Relaxed structures: Fm-3m Ir2P(111) on Fm-3m Cu(111)

3 cells of Ir2P(111) on 7 of Cu(111), with [1-21] along [2-31]; the film is strained by −1.4% and −1.4% in the plane and +2.2% along its normal. The learned potential PET-MAD placed the film on the substrate, for up to three pairs of terminations. DFT then relaxed up to 6 Å on each side of the interface, with the rest of the substrate held and the rest of the film rigid, and the same atoms of each slab alone.

The interface (42 Cu, 24 Ir and 12 P atoms), relaxed in r2SCAN+rVV10:
78
Lattice="-1.262 6.5574 0 -5.0479 -4.3716 0 0 0 38.4" pbc="T T F"
Cu -5.047 -1.462 7.408
Cu -2.523 -1.462 7.408
Cu -3.785 0.724 7.408
Cu -1.261 0.724 7.408
Cu -5.047 2.91 7.408
Cu -2.523 2.91 7.408
Cu -1.261 5.095 7.408
Cu -5.048 -2.92 9.436
Cu -3.786 -0.734 9.436
Cu -1.262 -0.734 9.436
Cu -5.048 1.452 9.436
Cu -2.524 1.452 9.436
Cu -3.786 3.638 9.436
Cu -1.262 3.638 9.436
Cu -3.781 -2.184 11.468
Cu -5.043 0.002 11.468
Cu -2.519 0.002 11.468
Cu -6.305 2.188 11.468
Cu -3.781 2.188 11.468
Cu -1.257 2.188 11.468
Cu -2.519 4.374 11.468
Cu -5.047 -1.432 13.52
Cu -2.538 -1.45 13.526
Cu -3.776 0.738 13.526
Cu -1.262 0.715 13.525
Cu -5.048 2.916 13.484
Cu -2.506 2.902 13.52
Cu -1.287 5.091 13.521
Cu -5.042 -2.89 15.501
Cu -5.071 1.444 15.499
Cu -3.763 3.622 15.502
Cu -1.312 -0.767 15.617
Cu -3.79 -0.672 15.616
Cu -2.467 1.429 15.617
Cu -1.262 3.639 15.627
Cu -5.046 -4.317 17.451
Cu -3.727 -2.209 17.456
Cu -3.83 2.15 17.457
Cu -5.077 0.061 17.734
Cu -1.184 2.187 17.735
Cu -2.556 4.315 17.742
Cu -2.516 0.002 17.985
Ir -4.244 -1.426 19.716
Ir -2.894 2.223 19.717
Ir -1.665 5.791 19.715
P -2.514 0.01 20.527
P -5.036 2.927 20.522
P -1.254 3.653 20.581
Ir -4.601 0.768 21.361
Ir -0.816 1.437 21.361
Ir -3.388 4.386 21.359
Ir -2.512 0.01 22.974
Ir -5.034 2.925 22.985
Ir -1.249 3.653 22.955
P -4.611 0.744 23.814
P -0.828 1.461 23.814
P -3.358 4.383 23.814
Ir -4.202 -1.441 24.616
Ir -2.924 2.2 24.617
Ir -1.671 5.83 24.616
Ir -4.609 0.737 26.25
Ir -0.823 1.466 26.25
Ir -3.347 4.38 26.25
P -4.189 -1.449 27.064
P -2.927 2.194 27.064
P -1.666 5.837 27.064
Ir -2.505 0.007 27.903
Ir -5.029 2.922 27.903
Ir -1.243 3.65 27.903
Ir -4.188 -1.452 29.469
Ir -2.926 2.191 29.469
Ir -1.664 5.834 29.469
P -2.504 0.005 30.391
P -5.028 2.919 30.391
P -1.242 3.648 30.391
Ir -4.606 0.734 31.085
Ir -0.82 1.462 31.085
Ir -3.344 4.377 31.085

The strained slab of Fm-3m Ir2P(111) alone (24 Ir and 12 P atoms), relaxed in r2SCAN+rVV10:
36
Lattice="-1.262 6.5574 0 -5.0479 -4.3716 0 0 0 25.6" pbc="T T F"
Ir -4.204 -1.437 7.164
Ir -2.942 2.206 7.164
Ir -1.68 5.849 7.164
P -2.519 0.02 7.901
P -5.043 2.934 7.901
P -1.257 3.663 7.901
Ir -4.623 0.749 8.728
Ir -0.837 1.477 8.728
Ir -3.361 4.392 8.728
Ir -2.522 0.021 10.321
Ir -5.045 2.935 10.321
Ir -1.26 3.664 10.321
P -4.625 0.749 11.174
P -0.839 1.478 11.174
P -3.363 4.392 11.174
Ir -4.205 -1.436 11.972
Ir -2.943 2.207 11.972
Ir -1.681 5.85 11.972
Ir -4.618 0.747 13.609
Ir -0.832 1.476 13.609
Ir -3.356 4.39 13.609
P -4.199 -1.439 14.423
P -2.937 2.204 14.423
P -1.675 5.847 14.423
Ir -2.514 0.017 15.262
Ir -5.038 2.932 15.262
Ir -1.252 3.66 15.262
Ir -4.197 -1.442 16.828
Ir -2.935 2.201 16.828
Ir -1.673 5.844 16.828
P -2.514 0.015 17.75
P -5.037 2.929 17.75
P -1.252 3.658 17.75
Ir -4.615 0.744 18.444
Ir -0.83 1.472 18.444
Ir -3.353 4.387 18.444
